Relaxed structures: P-3m1 BaMg2Bi2(0001) on P63/mmc MoTe2(0001)

4 cells of BaMg2Bi2(0001) on 7 of MoTe2(0001), with [2-1-10] along [5-4-10]; the film is strained by −3.5% and −3.5% in the plane and +2.6% along its normal. The learned potential PET-MAD placed the film on the substrate, for up to three pairs of terminations. DFT then relaxed up to 6 Å on each side of the interface, with the rest of the substrate held and the rest of the film rigid, and the same atoms of each slab alone.

The interface (12 Ba, 24 Bi, 24 Mg, 28 Mo and 56 Te atoms), relaxed in r2SCAN+rVV10:
144
Lattice="-1.7729 9.2123 0 -7.0916 -6.1415 0 0 0 64" pbc="T T F"
Te -7.097 -2.047 6.529
Te -3.551 -2.047 6.529
Te -5.324 1.024 6.529
Te -1.778 1.024 6.529
Te -7.097 4.094 6.529
Te -3.551 4.094 6.529
Te -1.778 7.165 6.529
Mo -7.099 -4.094 8.319
Mo -5.326 -1.023 8.319
Mo -1.78 -1.023 8.319
Mo -7.099 2.048 8.319
Mo -3.553 2.048 8.319
Mo -5.326 5.119 8.319
Mo -1.78 5.119 8.319
Te -7.098 -2.047 10.113
Te -3.552 -2.047 10.113
Te -5.325 1.023 10.113
Te -1.779 1.023 10.113
Te -7.098 4.094 10.113
Te -3.552 4.094 10.113
Te -1.779 7.165 10.113
Te -7.092 -4.094 13.591
Te -5.319 -1.024 13.591
Te -1.773 -1.024 13.591
Te -7.092 2.047 13.591
Te -3.546 2.047 13.591
Te -5.319 5.118 13.591
Te -1.773 5.118 13.591
Mo -7.092 -2.047 15.386
Mo -3.546 -2.047 15.386
Mo -5.319 1.024 15.386
Mo -1.773 1.024 15.386
Mo -7.092 4.094 15.386
Mo -3.546 4.094 15.386
Mo -1.773 7.165 15.386
Te -7.092 -4.094 17.181
Te -5.319 -1.024 17.181
Te -1.773 -1.024 17.181
Te -7.092 2.047 17.181
Te -3.546 2.047 17.181
Te -5.319 5.118 17.181
Te -1.773 5.118 17.181
Te -7.092 -2.047 20.71
Te -3.546 -2.047 20.71
Te -5.319 1.024 20.71
Te -1.773 1.024 20.71
Te -7.092 4.094 20.71
Te -3.546 4.094 20.71
Te -1.773 7.165 20.71
Mo -7.092 -4.094 22.506
Mo -5.319 -1.024 22.506
Mo -1.773 -1.024 22.506
Mo -7.092 2.047 22.506
Mo -3.546 2.047 22.506
Mo -5.319 5.118 22.506
Mo -1.773 5.118 22.506
Te -7.092 -2.047 24.301
Te -3.546 -2.047 24.301
Te -5.319 1.024 24.301
Te -1.773 1.024 24.301
Te -7.092 4.094 24.301
Te -3.546 4.094 24.301
Te -1.773 7.165 24.301
Te -7.061 -4.095 27.799
Te -5.302 -1.014 27.756
Te -1.75 -0.997 27.802
Te -7.089 2.051 27.801
Te -3.52 2.059 27.784
Te -5.301 5.12 27.783
Te -1.762 5.132 27.787
Mo -7.066 -2.034 29.563
Mo -3.539 -2.033 29.561
Mo -5.299 1.022 29.563
Mo -1.756 1.056 29.601
Mo -7.054 4.096 29.599
Mo -3.53 4.101 29.58
Mo -1.772 7.161 29.604
Te -5.302 -1.015 31.337
Te -7.04 -4.066 31.382
Te -1.786 -0.994 31.378
Te -7.071 2.024 31.38
Te -3.549 2.06 31.386
Te -5.287 5.147 31.38
Te -1.75 5.105 31.384
Mg -6.163 -3.525 34.366
Mg -2.525 -0.472 34.36
Mg -6.99 1.154 34.364
Mg -3.441 4.183 34.391
Bi -5.224 -0.947 35.139
Bi -1.712 2.104 35.199
Bi -6.107 3.693 35.191
Bi -2.533 6.719 35.217
Ba -6.992 -6.054 37.479
Ba -3.441 -2.97 37.482
Ba -7.869 -1.467 37.483
Ba -4.354 1.618 37.484
Bi -6.106 -3.495 39.746
Bi -2.56 -0.424 39.746
Bi -6.993 1.111 39.746
Bi -3.447 4.182 39.746
Mg -5.22 -0.936 40.738
Mg -1.674 2.135 40.738
Mg -6.107 3.67 40.738
Mg -2.561 6.741 40.738
Mg -6.104 -3.495 42.712
Mg -2.559 -0.424 42.712
Mg -6.991 1.112 42.712
Mg -3.445 4.182 42.712
Bi -5.218 -0.936 43.706
Bi -1.672 2.135 43.706
Bi -6.105 3.67 43.706
Bi -2.559 6.741 43.706
Ba -6.992 -6.053 45.959
Ba -3.446 -2.982 45.959
Ba -7.878 -1.447 45.959
Ba -4.332 1.624 45.959
Bi -6.106 -3.495 48.21
Bi -2.56 -0.424 48.21
Bi -6.993 1.111 48.21
Bi -3.447 4.182 48.21
Mg -5.22 -0.936 49.202
Mg -1.674 2.135 49.202
Mg -6.107 3.67 49.202
Mg -2.561 6.741 49.202
Mg -6.104 -3.495 51.176
Mg -2.559 -0.424 51.176
Mg -6.991 1.112 51.176
Mg -3.445 4.182 51.176
Bi -5.218 -0.936 52.17
Bi -1.672 2.135 52.17
Bi -6.105 3.67 52.17
Bi -2.559 6.741 52.17
Ba -6.989 -6.051 54.438
Ba -3.443 -2.981 54.438
Ba -7.875 -1.445 54.438
Ba -4.329 1.625 54.438
Bi -6.105 -3.499 56.788
Bi -2.559 -0.428 56.788
Bi -6.991 1.107 56.788
Bi -3.446 4.178 56.788
Mg -5.221 -0.937 57.466
Mg -1.675 2.134 57.466
Mg -6.107 3.669 57.466
Mg -2.562 6.74 57.466

The strained slab of P-3m1 BaMg2Bi2(0001) alone (12 Ba, 24 Bi and 24 Mg atoms), relaxed in r2SCAN+rVV10:
60
Lattice="-1.7729 9.2123 0 -7.0916 -6.1415 0 0 0 38.4" pbc="T T F"
Mg -6.104 -3.495 7.693
Mg -2.559 -0.424 7.693
Mg -6.991 1.111 7.693
Mg -3.445 4.182 7.693
Bi -5.216 -0.937 8.37
Bi -1.67 2.133 8.37
Bi -6.102 3.669 8.37
Bi -2.556 6.739 8.37
Ba -7.874 -1.449 10.722
Ba -4.328 1.622 10.722
Ba -8.761 3.157 10.722
Ba -5.215 6.228 10.722
Bi -6.098 -3.496 12.988
Bi -2.553 -0.425 12.988
Bi -6.985 1.11 12.988
Bi -3.439 4.181 12.988
Mg -5.213 -0.937 13.98
Mg -1.667 2.134 13.98
Mg -6.099 3.67 13.98
Mg -2.553 6.74 13.98
Mg -6.097 -3.495 15.954
Mg -2.551 -0.424 15.954
Mg -6.983 1.111 15.954
Mg -3.437 4.182 15.954
Bi -5.211 -0.936 16.947
Bi -1.665 2.134 16.947
Bi -6.097 3.67 16.947
Bi -2.551 6.741 16.947
Ba -7.871 -1.447 19.2
Ba -4.325 1.623 19.2
Ba -8.757 3.159 19.2
Ba -5.211 6.23 19.2
Bi -6.098 -3.496 21.452
Bi -2.553 -0.425 21.452
Bi -6.985 1.11 21.452
Bi -3.439 4.181 21.452
Mg -5.213 -0.937 22.444
Mg -1.667 2.134 22.444
Mg -6.099 3.67 22.444
Mg -2.553 6.74 22.444
Mg -6.097 -3.495 24.418
Mg -2.551 -0.424 24.418
Mg -6.983 1.111 24.418
Mg -3.437 4.182 24.418
Bi -5.211 -0.936 25.412
Bi -1.665 2.134 25.412
Bi -6.097 3.67 25.412
Bi -2.551 6.741 25.412
Ba -7.868 -1.446 27.679
Ba -4.322 1.625 27.679
Ba -8.754 3.16 27.679
Ba -5.208 6.231 27.679
Bi -6.097 -3.499 30.03
Bi -2.551 -0.429 30.03
Bi -6.984 1.107 30.03
Bi -3.438 4.178 30.03
Mg -5.213 -0.938 30.707
Mg -1.668 2.133 30.707
Mg -6.1 3.669 30.707
Mg -2.554 6.739 30.707
